Relaxed surfaces of VTiO3 (R-3)

Miller indices refer to the conventional cell with roughly a = 5.0 Å, c = 14.1 Å. A slab's termination, or an adsorbate's site, needn't be the most stable one. Unless it was free, the lattice is the bulk crystal's, which may come from another functional.

A (01-12) slab (36 O, 12 Ti and 12 V atoms), relaxed in RPBE:
60
Lattice="5.1034 0 0 0 11.134 0 0 0 24.6003" pbc="T T F"
O 1.758 0.351 7.381
O 1.758 5.918 7.381
O 0.895 3.184 7.488
O 0.895 8.751 7.488
Ti 2.389 4.191 7.941
Ti 2.389 9.758 7.941
V 0.168 1.36 7.965
V 0.168 6.927 7.965
O 3.553 2.575 8.415
O 3.553 8.142 8.415
O 4.135 5.263 8.483
O 4.135 10.83 8.483
V 2.558 0.909 9.199
Ti 5.03 3.705 9.235
V 2.558 6.476 9.199
Ti 5.03 9.272 9.235
O 1.724 4.582 9.709
O 1.724 10.149 9.709
O 0.778 1.834 9.788
O 0.778 7.401 9.788
O 4.339 3.702 11.083
O 4.339 9.269 11.084
O 3.385 0.959 11.159
O 3.385 6.526 11.159
Ti 5.092 1.791 11.575
V 2.566 4.656 11.618
Ti 5.092 7.358 11.575
V 2.566 10.223 11.618
O 0.968 0.265 12.276
O 1.584 2.962 12.324
O 0.968 5.832 12.276
O 1.584 8.529 12.324
Ti 2.563 1.437 13.025
V 5.089 4.139 12.982
Ti 2.563 7.004 13.025
V 5.089 9.706 12.982
O 4.27 2.269 13.441
O 4.27 7.836 13.441
O 3.317 5.093 13.517
O 3.317 10.66 13.517
O 1.773 1.394 14.812
O 1.773 6.961 14.812
O 0.828 4.213 14.891
O 0.828 9.78 14.891
V 5.097 2.319 15.402
Ti 2.625 5.09 15.365
V 5.097 7.886 15.402
Ti 2.625 10.657 15.365
O 3.52 3.532 16.117
O 3.52 9.099 16.117
O 4.102 0.653 16.186
O 4.102 6.22 16.186
V 2.384 1.868 16.635
V 2.384 7.435 16.635
Ti 0.162 4.604 16.659
Ti 0.162 10.171 16.659
O 1.657 0.044 17.113
O 1.657 5.61 17.113
O 0.794 2.877 17.219
O 0.794 8.444 17.219

A (01-12) slab with CO added as an adsorbate (1 C, 73 O, 24 Ti and 24 V atoms), relaxed in RPBE with the first 64 atoms held:
122
Lattice="10.2067 0 0 0 11.134 0 0 0 24.6003" pbc="T T F"
O 1.758 0.351 6.131
O 6.861 0.351 6.131
O 1.758 5.918 6.131
O 6.861 5.918 6.131
O 0.895 3.184 6.238
O 5.998 3.184 6.238
O 0.895 8.751 6.238
O 5.999 8.751 6.238
V 0.168 1.36 6.715
V 5.271 1.36 6.715
Ti 2.389 4.191 6.691
Ti 7.493 4.191 6.691
V 0.168 6.927 6.715
V 5.271 6.927 6.715
Ti 2.389 9.758 6.691
Ti 7.493 9.758 6.691
O 3.553 2.575 7.165
O 8.656 2.575 7.165
O 4.135 5.263 7.233
O 9.238 5.263 7.233
O 3.553 8.142 7.165
O 8.656 8.142 7.165
O 4.135 10.83 7.233
O 9.238 10.83 7.233
V 2.558 0.909 7.949
V 7.661 0.909 7.949
V 2.558 6.476 7.949
V 7.661 6.476 7.949
Ti 5.03 3.705 7.985
Ti 10.134 3.705 7.985
Ti 5.03 9.272 7.985
Ti 10.134 9.272 7.985
O 0.778 1.834 8.538
O 5.882 1.834 8.538
O 1.724 4.582 8.459
O 6.827 4.582 8.459
O 0.778 7.401 8.538
O 5.882 7.401 8.538
O 1.724 10.149 8.459
O 6.827 10.149 8.459
O 4.339 3.702 9.833
O 9.442 3.702 9.833
O 4.339 9.269 9.834
O 9.442 9.269 9.834
O 3.385 0.959 9.909
O 8.488 0.959 9.909
O 3.385 6.526 9.909
O 8.488 6.526 9.909
Ti 5.092 1.791 10.325
Ti 10.195 1.791 10.325
Ti 5.092 7.358 10.325
Ti 10.195 7.358 10.325
V 2.566 4.656 10.368
V 7.669 4.656 10.368
V 2.566 10.223 10.368
V 7.669 10.223 10.368
O 0.968 0.265 11.026
O 6.071 0.265 11.026
O 0.968 5.832 11.026
O 6.071 5.832 11.026
O 1.584 2.962 11.074
O 6.687 2.962 11.074
O 1.584 8.529 11.074
O 6.687 8.529 11.074
V 5.093 4.139 11.732
V 10.191 4.139 11.734
V 5.092 9.707 11.728
V 10.194 9.707 11.728
Ti 2.563 1.437 11.773
Ti 7.666 1.439 11.774
Ti 2.563 7.003 11.77
Ti 7.657 7.01 11.809
O 4.27 2.27 12.188
O 9.374 2.27 12.191
O 4.273 7.834 12.188
O 9.374 7.835 12.189
O 3.319 5.091 12.262
O 8.409 5.094 12.272
O 3.319 10.659 12.262
O 8.423 10.661 12.26
O 1.774 1.39 13.558
O 6.88 1.392 13.557
O 0.833 4.204 13.642
O 5.936 4.216 13.634
O 1.773 6.956 13.555
O 6.91 6.982 13.605
O 0.826 9.776 13.638
O 5.942 9.775 13.631
V 5.099 2.311 14.142
V 10.202 2.313 14.149
Ti 2.626 5.084 14.107
Ti 7.743 5.104 14.126
V 5.111 7.868 14.137
V 10.2 7.879 14.144
Ti 2.622 10.648 14.105
Ti 7.743 10.647 14.105
O 3.526 9.092 14.839
O 8.627 9.095 14.835
O 4.103 0.646 14.924
O 9.208 0.648 14.93
O 3.52 3.526 14.859
O 8.626 3.533 14.867
O 4.107 6.212 14.919
O 9.231 6.2 14.91
V 2.391 1.857 15.38
V 7.488 1.862 15.381
Ti 0.177 4.589 15.417
Ti 5.264 4.589 15.397
V 2.397 7.43 15.372
Ti 0.166 10.162 15.412
Ti 5.272 10.167 15.394
V 7.56 7.429 15.587
O 1.661 0.039 15.856
O 6.764 0.037 15.852
O 1.667 5.608 15.856
O 6.755 5.585 15.858
O 0.801 2.866 15.971
O 5.894 2.865 15.961
O 0.809 8.442 15.954
O 5.855 8.443 15.952
C 8.16 7.601 17.519
O 8.452 7.665 18.638

A (01-12) slab with CO added as an adsorbate (1 C, 73 O, 24 Ti and 24 V atoms), relaxed in RPBE with the first 64 atoms held:
122
Lattice="10.2067 0 0 0 11.134 0 0 0 24.6003" pbc="T T F"
O 1.758 0.351 6.131
O 6.861 0.351 6.131
O 1.758 5.918 6.131
O 6.861 5.918 6.131
O 0.895 3.184 6.238
O 5.998 3.184 6.238
O 0.895 8.751 6.238
O 5.999 8.751 6.238
V 0.168 1.36 6.715
V 5.271 1.36 6.715
Ti 2.389 4.191 6.691
Ti 7.493 4.191 6.691
V 0.168 6.927 6.715
V 5.271 6.927 6.715
Ti 2.389 9.758 6.691
Ti 7.493 9.758 6.691
O 3.553 2.575 7.165
O 8.656 2.575 7.165
O 4.135 5.263 7.233
O 9.238 5.263 7.233
O 3.553 8.142 7.165
O 8.656 8.142 7.165
O 4.135 10.83 7.233
O 9.238 10.83 7.233
V 2.558 0.909 7.949
V 7.661 0.909 7.949
V 2.558 6.476 7.949
V 7.661 6.476 7.949
Ti 5.03 3.705 7.985
Ti 10.134 3.705 7.985
Ti 5.03 9.272 7.985
Ti 10.134 9.272 7.985
O 0.778 1.834 8.538
O 5.882 1.834 8.538
O 1.724 4.582 8.459
O 6.827 4.582 8.459
O 0.778 7.401 8.538
O 5.882 7.401 8.538
O 1.724 10.149 8.459
O 6.827 10.149 8.459
O 4.339 3.702 9.833
O 9.442 3.702 9.833
O 4.339 9.269 9.834
O 9.442 9.269 9.834
O 3.385 0.959 9.909
O 8.488 0.959 9.909
O 3.385 6.526 9.909
O 8.488 6.526 9.909
Ti 5.092 1.791 10.325
Ti 10.195 1.791 10.325
Ti 5.092 7.358 10.325
Ti 10.195 7.358 10.325
V 2.566 4.656 10.368
V 7.669 4.656 10.368
V 2.566 10.223 10.368
V 7.669 10.223 10.368
O 0.968 0.265 11.026
O 6.071 0.265 11.026
O 0.968 5.832 11.026
O 6.071 5.832 11.026
O 1.584 2.962 11.074
O 6.687 2.962 11.074
O 1.584 8.529 11.074
O 6.687 8.529 11.074
V 5.094 4.14 11.749
V 10.191 4.143 11.732
V 5.089 9.708 11.728
V 10.196 9.705 11.732
Ti 2.563 1.439 11.773
Ti 7.668 1.439 11.77
Ti 2.56 7.003 11.776
Ti 7.67 6.999 11.779
O 4.272 2.273 12.197
O 9.374 2.27 12.186
O 4.267 7.841 12.187
O 9.374 7.836 12.19
O 3.314 5.09 12.259
O 8.417 5.09 12.274
O 3.316 10.663 12.266
O 8.421 10.658 12.261
O 1.776 1.399 13.56
O 6.874 1.396 13.558
O 0.835 4.223 13.623
O 1.775 6.961 13.554
O 6.861 6.957 13.558
O 0.828 9.778 13.639
O 5.93 9.783 13.634
O 5.903 4.217 13.672
V 0.001 2.329 14.142
V 5.104 2.351 14.149
Ti 7.631 5.037 14.099
Ti 2.674 5.095 14.119
V 5.088 7.885 14.147
V 10.196 7.874 14.15
Ti 7.728 10.641 14.102
Ti 2.626 10.671 14.115
O 8.613 3.527 14.828
O 4.101 0.663 14.943
O 9.212 0.65 14.916
O 3.524 3.526 14.892
O 4.101 6.243 14.88
O 9.18 6.212 14.932
O 3.519 9.11 14.864
O 8.618 9.089 14.857
V 7.517 1.839 15.369
V 2.364 1.879 15.389
Ti 0.156 4.64 15.367
V 2.381 7.448 15.369
V 7.481 7.416 15.373
Ti 0.161 10.166 15.403
Ti 5.263 10.175 15.402
Ti 5.233 4.585 15.637
O 1.664 5.615 15.845
O 1.647 0.049 15.86
O 6.773 0.036 15.854
O 5.982 2.864 15.949
O 6.763 5.637 15.888
O 0.772 2.898 15.956
O 0.789 8.444 15.968
O 5.894 8.447 15.958
C 4.48 4.887 17.719
O 4.171 5.019 18.818

A (01-12) slab with CO added as an adsorbate (1 C, 73 O, 24 Ti and 24 V atoms), relaxed in RPBE with the first 64 atoms held:
122
Lattice="10.2067 0 0 0 11.134 0 0 0 24.6003" pbc="T T F"
O 1.758 0.351 6.131
O 6.861 0.351 6.131
O 1.758 5.918 6.131
O 6.861 5.918 6.131
O 0.895 3.184 6.238
O 5.998 3.184 6.238
O 0.895 8.751 6.238
O 5.999 8.751 6.238
V 0.168 1.36 6.715
V 5.271 1.36 6.715
Ti 2.389 4.191 6.691
Ti 7.493 4.191 6.691
V 0.168 6.927 6.715
V 5.271 6.927 6.715
Ti 2.389 9.758 6.691
Ti 7.493 9.758 6.691
O 3.553 2.575 7.165
O 8.656 2.575 7.165
O 4.135 5.263 7.233
O 9.238 5.263 7.233
O 3.553 8.142 7.165
O 8.656 8.142 7.165
O 4.135 10.83 7.233
O 9.238 10.83 7.233
V 2.558 0.909 7.949
V 7.661 0.909 7.949
V 2.558 6.476 7.949
V 7.661 6.476 7.949
Ti 5.03 3.705 7.985
Ti 10.134 3.705 7.985
Ti 5.03 9.272 7.985
Ti 10.134 9.272 7.985
O 0.778 1.834 8.538
O 5.882 1.834 8.538
O 1.724 4.582 8.459
O 6.827 4.582 8.459
O 0.778 7.401 8.538
O 5.882 7.401 8.538
O 1.724 10.149 8.459
O 6.827 10.149 8.459
O 4.339 3.702 9.833
O 9.442 3.702 9.833
O 4.339 9.269 9.834
O 9.442 9.269 9.834
O 3.385 0.959 9.909
O 8.488 0.959 9.909
O 3.385 6.526 9.909
O 8.488 6.526 9.909
Ti 5.092 1.791 10.325
Ti 10.195 1.791 10.325
Ti 5.092 7.358 10.325
Ti 10.195 7.358 10.325
V 2.566 4.656 10.368
V 7.669 4.656 10.368
V 2.566 10.223 10.368
V 7.669 10.223 10.368
O 0.968 0.265 11.026
O 6.071 0.265 11.026
O 0.968 5.832 11.026
O 6.071 5.832 11.026
O 1.584 2.962 11.074
O 6.687 2.962 11.074
O 1.584 8.529 11.074
O 6.687 8.529 11.074
V 5.09 4.14 11.729
V 10.195 4.139 11.73
V 5.088 9.706 11.732
V 10.195 9.706 11.731
Ti 2.558 1.439 11.795
Ti 7.667 1.436 11.771
Ti 2.563 7.005 11.774
Ti 7.667 7.005 11.772
O 4.271 2.268 12.19
O 9.375 2.268 12.188
O 4.27 7.837 12.19
O 9.374 7.837 12.189
O 3.319 5.093 12.264
O 8.422 5.093 12.263
O 3.311 10.661 12.27
O 8.421 10.66 12.263
O 1.799 1.413 13.594
O 6.875 1.391 13.557
O 0.834 4.21 13.636
O 5.932 4.211 13.636
O 1.774 6.959 13.558
O 6.877 6.96 13.558
O 0.831 9.784 13.638
O 5.934 9.776 13.639
V 5.097 2.315 14.149
V 10.203 2.314 14.143
Ti 2.632 5.082 14.11
Ti 7.729 5.089 14.106
V 5.097 7.882 14.149
V 10.202 7.881 14.145
Ti 2.631 10.665 14.123
Ti 7.73 10.657 14.109
O 8.623 3.532 14.849
O 4.114 0.641 14.935
O 9.208 0.65 14.926
O 3.523 3.534 14.853
O 4.104 6.218 14.93
O 9.206 6.218 14.928
O 3.522 9.099 14.864
O 8.623 9.097 14.861
V 7.494 1.868 15.376
Ti 0.164 4.602 15.401
Ti 5.27 4.604 15.403
V 2.384 7.432 15.38
V 7.491 7.432 15.38
Ti 0.157 10.161 15.401
Ti 5.275 10.163 15.408
V 2.411 1.854 15.479
O 1.652 0.024 15.867
O 6.766 0.043 15.859
O 1.66 5.607 15.859
O 6.764 5.611 15.858
O 0.762 2.877 15.961
O 5.905 2.881 15.963
O 0.791 8.437 15.965
O 5.899 8.439 15.97
O 3.085 2.058 17.609
C 3.376 2.112 18.72

A (01-12) slab (72 O, 24 Ti and 24 V atoms), relaxed in RPBE with the first 64 atoms held:
120
Lattice="10.2067 0 0 0 11.134 0 0 0 24.6003" pbc="T T F"
O 1.758 0.351 6.131
O 6.861 0.351 6.131
O 1.758 5.918 6.131
O 6.861 5.918 6.131
O 0.895 3.184 6.238
O 5.998 3.184 6.238
O 0.895 8.751 6.238
O 5.999 8.751 6.238
V 0.168 1.36 6.715
V 5.271 1.36 6.715
Ti 2.389 4.191 6.691
Ti 7.493 4.191 6.691
V 0.168 6.927 6.715
V 5.271 6.927 6.715
Ti 2.389 9.758 6.691
Ti 7.493 9.758 6.691
O 3.553 2.575 7.165
O 8.656 2.575 7.165
O 4.135 5.263 7.233
O 9.238 5.263 7.233
O 3.553 8.142 7.165
O 8.656 8.142 7.165
O 4.135 10.83 7.233
O 9.238 10.83 7.233
V 2.558 0.909 7.949
V 7.661 0.909 7.949
V 2.558 6.476 7.949
V 7.661 6.476 7.949
Ti 5.03 3.705 7.985
Ti 10.134 3.705 7.985
Ti 5.03 9.272 7.985
Ti 10.134 9.272 7.985
O 0.778 1.834 8.538
O 5.882 1.834 8.538
O 1.724 4.582 8.459
O 6.827 4.582 8.459
O 0.778 7.401 8.538
O 5.882 7.401 8.538
O 1.724 10.149 8.459
O 6.827 10.149 8.459
O 4.339 3.702 9.833
O 9.442 3.702 9.833
O 4.339 9.269 9.834
O 9.442 9.269 9.834
O 3.385 0.959 9.909
O 8.488 0.959 9.909
O 3.385 6.526 9.909
O 8.488 6.526 9.909
Ti 5.092 1.791 10.325
Ti 10.195 1.791 10.325
Ti 5.092 7.358 10.325
Ti 10.195 7.358 10.325
V 2.566 4.656 10.368
V 7.669 4.656 10.368
V 2.566 10.223 10.368
V 7.669 10.223 10.368
O 0.968 0.265 11.026
O 6.071 0.265 11.026
O 0.968 5.832 11.026
O 6.071 5.832 11.026
O 1.584 2.962 11.074
O 6.687 2.962 11.074
O 1.584 8.529 11.074
O 6.687 8.529 11.074
V 5.089 4.139 11.732
V 10.193 4.139 11.732
V 5.09 9.706 11.732
V 10.193 9.706 11.732
Ti 2.564 1.437 11.775
Ti 7.667 1.437 11.775
Ti 2.564 7.004 11.775
Ti 7.667 7.004 11.775
O 4.27 2.27 12.191
O 9.373 2.27 12.191
O 4.27 7.837 12.191
O 9.374 7.837 12.191
O 3.316 5.093 12.266
O 8.418 5.093 12.266
O 3.316 10.661 12.266
O 8.42 10.66 12.266
O 1.772 1.396 13.56
O 6.876 1.395 13.56
O 0.827 4.215 13.641
O 5.93 4.216 13.64
O 1.773 6.962 13.56
O 6.877 6.964 13.561
O 0.827 9.781 13.641
O 5.93 9.782 13.641
Ti 2.624 5.092 14.114
Ti 7.726 5.092 14.114
Ti 2.623 10.658 14.114
Ti 7.727 10.658 14.114
V 5.097 2.32 14.151
V 10.199 2.32 14.151
V 5.097 7.887 14.151
V 10.2 7.887 14.151
O 4.101 0.655 14.934
O 9.204 0.655 14.935
O 3.519 3.535 14.865
O 8.622 3.535 14.865
O 4.101 6.222 14.934
O 9.204 6.222 14.935
O 3.519 9.102 14.865
O 8.623 9.101 14.865
V 2.381 1.87 15.383
V 7.487 1.87 15.383
Ti 0.161 4.607 15.409
Ti 5.264 4.605 15.409
V 2.383 7.437 15.383
V 7.486 7.436 15.384
Ti 0.16 10.172 15.41
Ti 5.263 10.173 15.409
O 1.656 0.047 15.862
O 6.759 0.047 15.862
O 1.657 5.615 15.861
O 6.76 5.613 15.862
O 0.792 2.882 15.97
O 5.896 2.881 15.969
O 0.793 8.448 15.97
O 5.896 8.448 15.97
